Relaxed structures from a DFT study of the reaction CCHC(CC)CHCHCC* → CCHCCHCHCC* + C2* on Ru(0001) precovered with 7.9 O per nm²

They can include metastable forms and reference structures, such as a clean host or a free molecule. Learned potentials proposed many of the starting structures, and made any amorphous part.

A slab (O8Ru64), relaxed in rev-vdW-DF2 with the first 32 atoms held:
72
Lattice="10.8425 0 0 -5.4212 9.3898 0 0 0 25" pbc="T T F"
Ru 0 1.565 6
Ru 2.711 1.565 6
Ru 5.421 1.565 6
Ru 8.132 1.565 6
Ru -1.355 3.912 6
Ru 1.355 3.912 6
Ru 4.066 3.912 6
Ru 6.777 3.912 6
Ru -2.711 6.26 6
Ru 0 6.26 6
Ru 2.711 6.26 6
Ru 5.421 6.26 6
Ru -4.066 8.607 6
Ru -1.355 8.607 6
Ru 1.355 8.607 6
Ru 4.066 8.607 6
Ru 1.355 0.783 8.138
Ru 4.066 0.783 8.138
Ru 6.777 0.783 8.138
Ru 9.487 0.783 8.138
Ru 0 3.13 8.138
Ru 2.711 3.13 8.138
Ru 5.421 3.13 8.138
Ru 8.132 3.13 8.138
Ru -1.355 5.477 8.138
Ru 1.355 5.477 8.138
Ru 4.066 5.477 8.138
Ru 6.777 5.477 8.138
Ru -2.711 7.825 8.138
Ru 0 7.825 8.138
Ru 2.711 7.825 8.138
Ru 5.421 7.825 8.138
Ru -0.021 1.576 10.238
Ru 8.148 1.548 10.278
Ru 2.717 1.559 10.265
Ru 5.418 1.577 10.255
Ru -1.333 3.904 10.291
Ru 1.34 3.918 10.256
Ru 4.079 3.91 10.305
Ru 6.768 3.926 10.26
Ru -2.721 6.243 10.257
Ru 0.011 6.249 10.277
Ru 5.444 6.247 10.278
Ru 2.701 6.261 10.255
Ru -4.069 8.597 10.306
Ru -1.364 8.616 10.267
Ru 1.36 8.608 10.262
Ru 4.061 8.622 10.26
Ru 6.756 0.744 12.303
Ru 0.05 7.836 12.305
Ru 1.442 0.718 12.436
Ru 4.013 0.776 12.388
Ru 9.458 0.807 12.426
Ru -0.031 3.147 12.439
Ru 2.792 3.118 12.385
Ru 5.345 3.053 12.388
Ru 8.168 3.069 12.361
Ru -1.296 5.478 12.367
Ru 1.302 5.49 12.421
Ru 4.093 5.461 12.431
Ru 5.425 7.802 12.444
Ru -2.679 7.921 12.431
Ru 2.656 7.868 12.428
Ru 6.772 5.479 12.473
O 0.025 1.557 13.624
O 6.789 3.725 13.58
O 1.432 3.873 13.609
O -2.554 6.278 13.609
O 2.652 6.271 13.623
O 4.027 8.648 13.647
O 5.416 6.253 13.706
O 2.789 0.039 13.809
